Relaxed surfaces of Ca11S14Si4Li2 (P-3m1)

Miller indices refer to the conventional cell with roughly a = 4.0 Å, c = 49.0 Å. A slab's termination, or an adsorbate's site, needn't be the most stable one. Unless it was free, the lattice is the bulk crystal's, which may come from another functional.

A (0001) slab (11 Ca, 2 Li, 14 S and 4 Si atoms), relaxed in r2SCAN+rVV10:
31
Lattice="4.0016 0 0 -2.0008 3.4655 0 0 0 61.9843" pbc="T T F"
Li 0 2.31 7.675
S 2.001 1.155 8
Si 2.001 1.155 10.158
Si 0 2.31 10.914
S 0 2.31 13.057
Ca 2.001 1.155 14.572
S 0 0 16.222
Ca 0 2.31 17.864
S 2.001 1.155 19.505
Ca 0 0 21.147
S 0 2.31 22.788
Ca 2.001 1.155 24.429
S 0 0 26.07
Ca 0 2.31 27.711
S 2.001 1.155 29.351
Ca 0 0 30.992
S 0 2.31 32.633
Ca 2.001 1.155 34.274
S 0 0 35.915
Ca 0 2.31 37.555
S 2.001 1.155 39.197
Ca 0 0 40.838
S 0 2.31 42.479
Ca 2.001 1.155 44.121
S 0 0 45.763
Ca 0 2.31 47.413
S 2.001 1.155 48.928
Si 2.001 1.155 51.071
Si 0 2.31 51.826
S 0 2.31 53.984
Li 2.001 1.155 54.31
